Relaxed structures from a DFT study of CH2CHCH adsorbed on Rh(111) precovered with 9.9 O per nm²

They can include metastable forms and reference structures, such as a clean host or a free molecule. Learned potentials proposed many of the starting structures, and made any amorphous part.

A slab (C3H4O10Rh64), relaxed in rev-vdW-DF2 with the first 32 atoms held:
81
Lattice="10.7803 0 0 -5.3901 9.336 0 0 0 22.5" pbc="T T F"
Rh 0 1.556 6
Rh 2.695 1.556 6
Rh 5.39 1.556 6
Rh 8.085 1.556 6
Rh -1.347 3.89 6
Rh 1.347 3.89 6
Rh 4.043 3.89 6
Rh 6.738 3.89 6
Rh -2.695 6.224 6
Rh 0 6.224 6
Rh 2.695 6.224 6
Rh 5.39 6.224 6
Rh -4.043 8.558 6
Rh -1.348 8.558 6
Rh 1.348 8.558 6
Rh 4.043 8.558 6
Rh 1.347 0.778 8.2
Rh 4.043 0.778 8.2
Rh 6.738 0.778 8.2
Rh 9.433 0.778 8.2
Rh 0 3.112 8.2
Rh 2.695 3.112 8.2
Rh 5.39 3.112 8.2
Rh 8.085 3.112 8.2
Rh -1.347 5.446 8.2
Rh 1.347 5.446 8.2
Rh 4.043 5.446 8.2
Rh 6.738 5.446 8.2
Rh -2.695 7.78 8.2
Rh 0 7.78 8.2
Rh 2.695 7.78 8.2
Rh 5.39 7.78 8.2
Rh 2.698 0.015 10.355
Rh 8.098 0.012 10.365
Rh -1.331 2.327 10.4
Rh 1.352 2.335 10.393
Rh 4.055 2.342 10.368
Rh 6.736 2.339 10.37
Rh -2.689 4.674 10.351
Rh 0.003 4.652 10.373
Rh 2.693 4.68 10.356
Rh 5.388 4.657 10.37
Rh -4.042 7.004 10.382
Rh -1.34 7.008 10.387
Rh 1.35 7.009 10.39
Rh 4.045 7.006 10.387
Rh 0.006 9.32 10.369
Rh 5.394 9.326 10.413
Rh 2.669 1.565 12.577
Rh 5.385 1.6 12.624
Rh 8.104 1.55 12.591
Rh -1.334 3.864 12.63
Rh 1.313 3.873 12.634
Rh 5.381 6.234 12.571
Rh -0.006 6.285 12.605
Rh -4.101 8.576 12.625
Rh -1.331 8.567 12.619
Rh 1.331 8.566 12.619
Rh 0.007 1.591 12.688
Rh 4.047 3.853 12.679
Rh 6.69 3.861 12.657
Rh -2.712 6.215 12.747
Rh 2.711 6.238 12.743
Rh 4.131 8.628 12.732
O 4.028 0.796 13.832
O 6.739 0.796 13.835
O 8.085 3.079 13.847
O -1.281 5.434 13.848
O 1.277 5.447 13.847
O 2.641 3.06 13.873
O 4.105 5.441 13.86
O 6.66 5.44 13.862
O -2.694 7.854 13.859
O 2.698 7.867 13.88
C 5.443 8.694 14.275
C 0.5 0.661 14.727
C -0.309 1.803 14.858
H 9.394 1.694 14.993
H 5.493 7.835 14.959
H 1.534 0.711 15.098
H 0.136 2.708 15.278

A slab (C3H4O10Rh64), relaxed in rev-vdW-DF2 with the first 32 atoms held:
81
Lattice="10.7803 0 0 -5.3901 9.336 0 0 0 22.5" pbc="T T F"
Rh 0 1.556 6
Rh 2.695 1.556 6
Rh 5.39 1.556 6
Rh 8.085 1.556 6
Rh -1.347 3.89 6
Rh 1.347 3.89 6
Rh 4.043 3.89 6
Rh 6.738 3.89 6
Rh -2.695 6.224 6
Rh 0 6.224 6
Rh 2.695 6.224 6
Rh 5.39 6.224 6
Rh -4.043 8.558 6
Rh -1.348 8.558 6
Rh 1.348 8.558 6
Rh 4.043 8.558 6
Rh 1.347 0.778 8.2
Rh 4.043 0.778 8.2
Rh 6.738 0.778 8.2
Rh 9.433 0.778 8.2
Rh 0 3.112 8.2
Rh 2.695 3.112 8.2
Rh 5.39 3.112 8.2
Rh 8.085 3.112 8.2
Rh -1.347 5.446 8.2
Rh 1.347 5.446 8.2
Rh 4.043 5.446 8.2
Rh 6.738 5.446 8.2
Rh -2.695 7.78 8.2
Rh 0 7.78 8.2
Rh 2.695 7.78 8.2
Rh 5.39 7.78 8.2
Rh 0.006 0.003 10.363
Rh -1.348 2.344 10.372
Rh 1.352 2.321 10.408
Rh 4.057 2.344 10.372
Rh 6.749 2.335 10.386
Rh 0.021 4.655 10.371
Rh 2.707 4.663 10.386
Rh 5.39 4.677 10.354
Rh 8.082 4.659 10.37
Rh -1.34 6.992 10.387
Rh 1.35 6.997 10.351
Rh 4.045 7.006 10.408
Rh 6.738 6.988 10.376
Rh -2.702 9.333 10.353
Rh 0.005 9.332 10.378
Rh 2.702 9.328 10.376
Rh -1.327 3.896 12.53
Rh 2.624 1.56 12.631
Rh 8.127 1.636 12.616
Rh 4.008 3.912 12.611
Rh 6.755 3.859 12.649
Rh 0.044 6.229 12.635
Rh 2.616 6.256 12.606
Rh 1.351 8.505 12.62
Rh -4.067 8.57 12.605
Rh -1.349 8.565 12.599
Rh 4.029 8.641 12.627
Rh 5.379 1.556 12.681
Rh 0.079 1.654 12.734
Rh 1.367 3.898 12.681
Rh -2.673 6.214 12.739
Rh 5.329 6.243 12.841
O 6.795 0.744 13.812
O 4.014 0.766 13.842
O 5.353 3.131 13.849
O -2.68 7.846 13.846
O 9.435 0.894 13.883
O -1.267 5.353 13.857
O 3.858 5.425 13.889
O 6.764 5.373 13.895
O 5.344 7.907 13.886
O 1.332 7.024 13.952
C 1.395 1.652 14.276
C 1.851 2.953 14.726
C 1.042 4.091 14.855
H 1.423 0.794 14.963
H -0.034 3.974 14.983
H 2.886 3.006 15.095
H 1.482 5.003 15.264

A slab (C3H4O10Rh64), relaxed in rev-vdW-DF2 with the first 32 atoms held:
81
Lattice="10.7803 0 0 -5.3901 9.336 0 0 0 22.5" pbc="T T F"
Rh 0 1.556 6
Rh 2.695 1.556 6
Rh 5.39 1.556 6
Rh 8.085 1.556 6
Rh -1.347 3.89 6
Rh 1.347 3.89 6
Rh 4.043 3.89 6
Rh 6.738 3.89 6
Rh -2.695 6.224 6
Rh 0 6.224 6
Rh 2.695 6.224 6
Rh 5.39 6.224 6
Rh -4.043 8.558 6
Rh -1.348 8.558 6
Rh 1.348 8.558 6
Rh 4.043 8.558 6
Rh 1.347 0.778 8.2
Rh 4.043 0.778 8.2
Rh 6.738 0.778 8.2
Rh 9.433 0.778 8.2
Rh 0 3.112 8.2
Rh 2.695 3.112 8.2
Rh 5.39 3.112 8.2
Rh 8.085 3.112 8.2
Rh -1.347 5.446 8.2
Rh 1.347 5.446 8.2
Rh 4.043 5.446 8.2
Rh 6.738 5.446 8.2
Rh -2.695 7.78 8.2
Rh 0 7.78 8.2
Rh 2.695 7.78 8.2
Rh 5.39 7.78 8.2
Rh -1.34 7.013 10.348
Rh 2.682 -0.001 10.362
Rh 8.097 0.007 10.378
Rh -1.35 2.337 10.387
Rh 1.343 2.317 10.413
Rh 4.047 2.34 10.363
Rh 6.742 2.323 10.374
Rh 0.011 4.646 10.375
Rh 2.69 4.662 10.388
Rh 5.4 4.672 10.37
Rh 8.082 4.67 10.371
Rh 1.35 6.997 10.372
Rh 4.041 7.011 10.358
Rh 6.734 6.986 10.37
Rh 0.003 9.333 10.385
Rh 5.386 9.332 10.398
Rh 0.016 6.23 12.545
Rh 2.622 1.558 12.627
Rh -1.298 3.93 12.593
Rh 4.01 3.909 12.557
Rh 6.745 3.967 12.648
Rh -2.706 6.218 12.636
Rh 2.628 6.202 12.615
Rh -1.335 8.548 12.631
Rh 1.281 8.5 12.607
Rh -4.05 8.558 12.584
Rh 0.095 1.623 12.722
Rh 5.351 1.589 12.696
Rh 8.117 1.588 12.75
Rh 1.362 3.916 12.688
Rh 5.398 6.2 12.68
Rh 4.025 8.541 12.82
O 6.697 0.71 13.827
O 5.346 3.198 13.837
O 3.96 5.406 13.845
O -1.26 5.509 13.842
O -2.688 7.783 13.842
O 3.985 0.768 13.856
O 9.514 0.851 13.927
O 8.129 3.232 13.859
O 2.542 7.694 13.892
O 5.479 7.753 13.889
C 1.399 1.691 14.272
C 1.837 3.004 14.717
C 1.017 4.135 14.861
H 1.43 0.841 14.969
H -0.058 4.018 14.994
H 2.873 3.067 15.081
H 1.457 5.044 15.277

A slab (C3H4O10Rh64), relaxed in rev-vdW-DF2 with the first 32 atoms held:
81
Lattice="10.7803 0 0 -5.3901 9.336 0 0 0 22.5" pbc="T T F"
Rh 0 1.556 6
Rh 2.695 1.556 6
Rh 5.39 1.556 6
Rh 8.085 1.556 6
Rh -1.347 3.89 6
Rh 1.347 3.89 6
Rh 4.043 3.89 6
Rh 6.738 3.89 6
Rh -2.695 6.224 6
Rh 0 6.224 6
Rh 2.695 6.224 6
Rh 5.39 6.224 6
Rh -4.043 8.558 6
Rh -1.348 8.558 6
Rh 1.348 8.558 6
Rh 4.043 8.558 6
Rh 1.347 0.778 8.2
Rh 4.043 0.778 8.2
Rh 6.738 0.778 8.2
Rh 9.433 0.778 8.2
Rh 0 3.112 8.2
Rh 2.695 3.112 8.2
Rh 5.39 3.112 8.2
Rh 8.085 3.112 8.2
Rh -1.347 5.446 8.2
Rh 1.347 5.446 8.2
Rh 4.043 5.446 8.2
Rh 6.738 5.446 8.2
Rh -2.695 7.78 8.2
Rh 0 7.78 8.2
Rh 2.695 7.78 8.2
Rh 5.39 7.78 8.2
Rh 5.398 0.017 10.346
Rh -1.334 2.34 10.383
Rh 1.348 2.341 10.382
Rh 4.034 2.343 10.379
Rh 6.734 2.341 10.369
Rh -0.001 4.665 10.386
Rh 2.696 4.668 10.36
Rh 5.384 4.676 10.376
Rh 8.074 4.66 10.359
Rh -4.037 7.007 10.389
Rh -1.349 7.004 10.381
Rh 1.357 6.995 10.371
Rh 4.042 7.004 10.396
Rh -2.697 9.332 10.387
Rh 2.706 9.315 10.385
Rh 5.384 9.332 10.357
Rh 8.043 1.538 12.5
Rh 1.338 8.599 12.546
Rh 5.416 1.545 12.618
Rh 1.304 3.885 12.622
Rh 6.767 3.871 12.612
Rh -2.684 6.251 12.615
Rh 2.682 6.277 12.642
Rh -1.373 8.532 12.622
Rh -4.068 8.573 12.63
Rh -0.089 1.589 12.653
Rh 2.655 1.554 12.724
Rh -1.382 3.796 12.693
Rh -0.014 6.221 12.693
Rh 5.365 6.255 12.701
Rh 4.048 3.886 12.822
Rh 3.884 8.636 12.79
O 4.081 0.728 13.839
O 6.788 5.443 13.83
O 1.348 5.451 13.845
O 0.067 7.862 13.843
O 1.253 0.761 13.88
O 5.538 3.031 13.893
O 2.587 3.107 13.897
O -1.397 5.405 13.869
O 4.002 5.539 13.9
O 5.358 7.842 13.855
C -1.077 2.463 14.223
C 8.558 1.605 14.543
C 8.814 0.18 14.761
H 7.687 2.057 15.046
H -0.432 2.878 15.016
H 2.583 8.953 15.182
H 4.387 9.27 15.226

A slab (O10Rh64), relaxed in rev-vdW-DF2 with the first 32 atoms held:
74
Lattice="10.7803 0 0 -5.3901 9.336 0 0 0 22.5" pbc="T T F"
Rh 0 1.556 6
Rh 2.695 1.556 6
Rh 5.39 1.556 6
Rh 8.085 1.556 6
Rh -1.347 3.89 6
Rh 1.347 3.89 6
Rh 4.043 3.89 6
Rh 6.738 3.89 6
Rh -2.695 6.224 6
Rh 0 6.224 6
Rh 2.695 6.224 6
Rh 5.39 6.224 6
Rh -4.043 8.558 6
Rh -1.348 8.558 6
Rh 1.348 8.558 6
Rh 4.043 8.558 6
Rh 1.347 0.778 8.2
Rh 4.043 0.778 8.2
Rh 6.738 0.778 8.2
Rh 9.433 0.778 8.2
Rh 0 3.112 8.2
Rh 2.695 3.112 8.2
Rh 5.39 3.112 8.2
Rh 8.085 3.112 8.2
Rh -1.347 5.446 8.2
Rh 1.347 5.446 8.2
Rh 4.043 5.446 8.2
Rh 6.738 5.446 8.2
Rh -2.695 7.78 8.2
Rh 0 7.78 8.2
Rh 2.695 7.78 8.2
Rh 5.39 7.78 8.2
Rh 0.001 4.673 10.345
Rh -2.703 9.325 10.348
Rh 1.353 2.325 10.354
Rh 4.054 2.342 10.373
Rh 6.744 2.333 10.391
Rh 9.424 2.343 10.366
Rh 2.714 4.671 10.367
Rh 5.392 4.677 10.362
Rh 8.075 4.663 10.38
Rh -1.346 6.997 10.391
Rh 1.348 7.001 10.356
Rh 4.044 7.006 10.411
Rh 6.739 6.984 10.396
Rh -5.379 9.325 10.354
Rh 0.004 9.332 10.384
Rh 2.698 9.326 10.383
Rh 1.349 3.809 12.496
Rh -1.309 3.885 12.544
Rh 0.043 1.624 12.564
Rh 2.608 1.587 12.576
Rh 8.118 1.634 12.638
Rh 3.972 3.897 12.643
Rh 0.051 6.198 12.645
Rh 2.608 6.229 12.614
Rh 1.345 8.485 12.63
Rh -1.362 8.589 12.617
Rh 4.036 8.639 12.64
Rh 5.372 1.553 12.698
Rh 6.748 3.865 12.655
Rh -4.056 8.589 12.669
Rh -2.644 6.204 12.765
Rh 5.329 6.234 12.841
O 6.795 0.723 13.824
O 3.905 0.836 13.83
O 9.528 0.939 13.854
O 5.347 3.132 13.853
O -1.216 5.304 13.887
O 3.848 5.417 13.898
O 6.767 5.374 13.898
O -2.663 7.847 13.87
O 5.34 7.9 13.896
O 1.332 6.997 13.955
